Relaxed surfaces of RhBi17Mg18Na17Ca (P4mm)

Miller indices refer to the conventional cell with roughly a = 13.9 Å, c = 7.6 Å. A slab's termination, or an adsorbate's site, needn't be the most stable one. Unless it was free, the lattice is the bulk crystal's, which may come from another functional.

A (001) slab (17 Bi, 1 Ca, 18 Mg, 17 Na and 1 Rh atoms), relaxed in RPBE with the first 18 atoms held:
54
Lattice="14.3016 0 0 0 14.3016 0 0 0 20.6322" pbc="T T F"
Mg 7.151 0 10.308
Mg 4.749 2.353 10.321
Mg 9.552 2.353 10.321
Mg 2.353 4.749 10.321
Mg 11.949 4.749 10.321
Mg 7.151 4.763 10.311
Mg 0 7.151 10.308
Mg 4.763 7.151 10.311
Mg 9.539 7.151 10.311
Mg 7.151 9.539 10.311
Mg 2.353 9.552 10.321
Mg 11.949 9.552 10.321
Mg 4.749 11.949 10.321
Mg 9.552 11.949 10.321
Mg 2.197 0 10.486
Mg 12.104 0 10.486
Mg 0 2.197 10.486
Mg 0 12.104 10.486
Na 4.712 0 7.719
Na 9.59 0 7.719
Na 0 4.712 7.719
Na 4.766 4.766 7.692
Na 9.536 4.766 7.692
Na 4.766 9.536 7.692
Na 9.536 9.536 7.692
Na 0 9.59 7.719
Ca 0 0 7.956
Bi 2.358 2.358 8.399
Bi 7.151 2.369 8.412
Bi 11.944 2.358 8.399
Bi 2.369 7.151 8.412
Bi 7.151 7.151 8.393
Bi 11.933 7.151 8.412
Bi 2.358 11.944 8.399
Bi 7.151 11.933 8.412
Bi 11.944 11.944 8.399
Rh 0 0 11.873
Bi 4.753 4.753 12.205
Bi 9.549 4.753 12.205
Bi 4.753 9.549 12.205
Bi 9.549 9.549 12.205
Bi 4.745 0 12.272
Bi 9.557 0 12.272
Bi 0 4.745 12.272
Bi 0 9.557 12.272
Na 7.151 2.404 12.95
Na 2.404 7.151 12.95
Na 7.151 7.151 12.907
Na 11.898 7.151 12.95
Na 7.151 11.898 12.95
Na 2.343 2.343 12.966
Na 11.959 2.343 12.966
Na 2.343 11.959 12.966
Na 11.959 11.959 12.966

A (001) slab with C added as an adsorbate (17 Bi, 1 C, 1 Ca, 18 Mg, 17 Na and 1 Rh atoms), relaxed in RPBE with the first 32 atoms held:
55
Lattice="14.3016 0 0 0 14.3016 0 0 0 20.6322" pbc="T T F"
Na 4.766 4.766 6.442
Na 9.535 4.766 6.442
Na 4.766 9.535 6.442
Na 9.535 9.535 6.442
Na 4.712 0 6.469
Na 9.59 0 6.469
Na 0 4.712 6.469
Na 0 9.59 6.469
Ca 0 0 6.707
Bi 2.357 2.357 7.149
Bi 11.944 2.357 7.149
Bi 7.151 7.151 7.143
Bi 2.357 11.944 7.149
Bi 11.944 11.944 7.149
Bi 7.151 2.369 7.162
Bi 2.369 7.151 7.162
Bi 11.933 7.151 7.162
Bi 7.151 11.933 7.162
Mg 7.151 0 9.058
Mg 4.749 2.353 9.071
Mg 9.552 2.353 9.071
Mg 2.353 4.749 9.071
Mg 11.949 4.749 9.071
Mg 7.151 4.763 9.061
Mg 0 7.151 9.058
Mg 4.763 7.151 9.061
Mg 9.539 7.151 9.061
Mg 7.151 9.539 9.061
Mg 2.353 9.552 9.071
Mg 11.949 9.552 9.071
Mg 4.749 11.949 9.071
Mg 9.552 11.949 9.071
Mg 2.397 0.002 9.195
Mg 11.905 0.002 9.195
Mg 0 2.392 9.188
Mg 0 11.899 9.203
Rh 0 14.297 10.473
Bi 4.737 4.737 10.938
Bi 9.564 4.737 10.938
Bi 4.736 9.566 10.938
Bi 9.565 9.566 10.938
Bi 4.799 0.001 11.009
Bi 9.503 0.001 11.009
Bi 0 4.794 11.006
Bi 0 9.497 11.013
Na 7.151 7.151 11.614
Na 7.151 2.438 11.673
Na 2.438 7.145 11.672
Na 11.864 7.145 11.672
Na 7.151 11.863 11.672
Na 2.013 2.022 11.863
Na 12.289 2.022 11.863
Na 2.039 12.269 11.855
Na 12.262 12.269 11.855
C 0 0.021 12.196

A (001) slab (17 Bi, 1 Ca, 18 Mg, 17 Na and 1 Rh atoms), relaxed in RPBE with the first 32 atoms held:
54
Lattice="14.3016 0 0 0 14.3016 0 0 0 20.6322" pbc="T T F"
Na 4.766 4.766 6.442
Na 9.535 4.766 6.442
Na 4.766 9.535 6.442
Na 9.535 9.535 6.442
Na 4.712 0 6.469
Na 9.59 0 6.469
Na 0 4.712 6.469
Na 0 9.59 6.469
Ca 0 0 6.707
Bi 2.357 2.357 7.149
Bi 11.944 2.357 7.149
Bi 7.151 7.151 7.143
Bi 2.357 11.944 7.149
Bi 11.944 11.944 7.149
Bi 7.151 2.369 7.162
Bi 2.369 7.151 7.162
Bi 11.933 7.151 7.162
Bi 7.151 11.933 7.162
Mg 7.151 0 9.058
Mg 4.749 2.353 9.071
Mg 9.552 2.353 9.071
Mg 2.353 4.749 9.071
Mg 11.949 4.749 9.071
Mg 7.151 4.763 9.061
Mg 0 7.151 9.058
Mg 4.763 7.151 9.061
Mg 9.539 7.151 9.061
Mg 7.151 9.539 9.061
Mg 2.353 9.552 9.071
Mg 11.949 9.552 9.071
Mg 4.749 11.949 9.071
Mg 9.552 11.949 9.071
Mg 2.274 0 9.206
Mg 12.027 0 9.206
Mg 0 2.274 9.206
Mg 0 12.027 9.206
Rh 0 0 10.5
Bi 4.758 0 11.019
Bi 9.544 0 11.02
Bi 0 4.758 11.019
Bi 4.75 4.75 10.953
Bi 9.551 4.75 10.953
Bi 0 9.544 11.02
Bi 4.75 9.551 10.953
Bi 9.551 9.551 10.953
Na 7.151 7.151 11.646
Na 2.322 2.322 11.667
Na 11.98 2.322 11.668
Na 7.151 2.406 11.69
Na 2.406 7.151 11.69
Na 11.895 7.151 11.69
Na 7.151 11.895 11.69
Na 2.322 11.98 11.668
Na 11.98 11.98 11.668
